Relaxed crystal structures

La2BiSb (R-3m), relaxed in r2SCAN+rVV10:
{"group": "R-3m", "cell": {"a": 4.651, "c": 22.791}, "sites": [["Sb", "3a", 0, 0, 0], ["Bi", "3b", 0, 0, 0.5], ["La", "6c", 0, 0, 0.2514]]}

Ac2BiAs (R-3m), relaxed in r2SCAN+rVV10:
{"group": "R-3m", "cell": {"a": 4.681, "c": 23.098}, "sites": [["As", "3a", 0, 0, 0], ["Bi", "3b", 0, 0, 0.5], ["Ac", "6c", 0, 0, 0.2557]]}

Ac2BiAs (Fd-3m), relaxed in r2SCAN+rVV10:
{"group": "Fd-3m", "origin": 2, "cell": {"a": 13.273}, "sites": [["Bi", "16c", 0, 0, 0], ["As", "16d", 0.5, 0.5, 0.5], ["Ac", "32e", 0.2557, 0.2557, 0.2557]]}

Ba2BiTe (P63/mmc), relaxed in r2SCAN+rVV10:
{"group": "P6_3/mmc", "cell": {"a": 5.307, "c": 28.918}, "sites": [["Ba", "2a", 0, 0, 0], ["Te", "4f", "1/3", "2/3", 0.0648], ["Ba", "4f", "2/3", "1/3", 0.1291], ["Bi", "4e", 0, 0, 0.1958], ["Ba", "2c", "1/3", "2/3", 0.25]]}

Ba2BiTe (C2/m), relaxed in r2SCAN+rVV10:
{"group": "C2/m", "cell": {"a": 26.763, "b": 4.949, "c": 5.143, "beta": 95.26}, "sites": [["Bi", "4i", 0.0472, 0, 0.1893], ["Ba", "4i", 0.5585, 0, 0.7134], ["Ba", "4i", 0.1833, 0, 0.2222], ["Te", "4i", 0.6866, 0, 0.7235]]}

Ba2BiTe (I41/amd), relaxed in r2SCAN+rVV10:
{"group": "I4_1/amd", "origin": 2, "cell": {"a": 11.007, "c": 12.494}, "sites": [["Ba", "16h", 0, 0.0536, 0.7123], ["Bi", "8e", 0, 0.25, 0.2576], ["Te", "8c", 0, 0, 0]]}

Ra2BiTe (C2/m), relaxed in r2SCAN+rVV10:
{"group": "C2/m", "cell": {"a": 27.479, "b": 5.076, "c": 5.301, "beta": 95.17}, "sites": [["Bi", "4i", 0.046, 0, 0.1873], ["Ra", "4i", 0.5588, 0, 0.714], ["Ra", "4i", 0.1827, 0, 0.2229], ["Te", "4i", 0.687, 0, 0.7245]]}
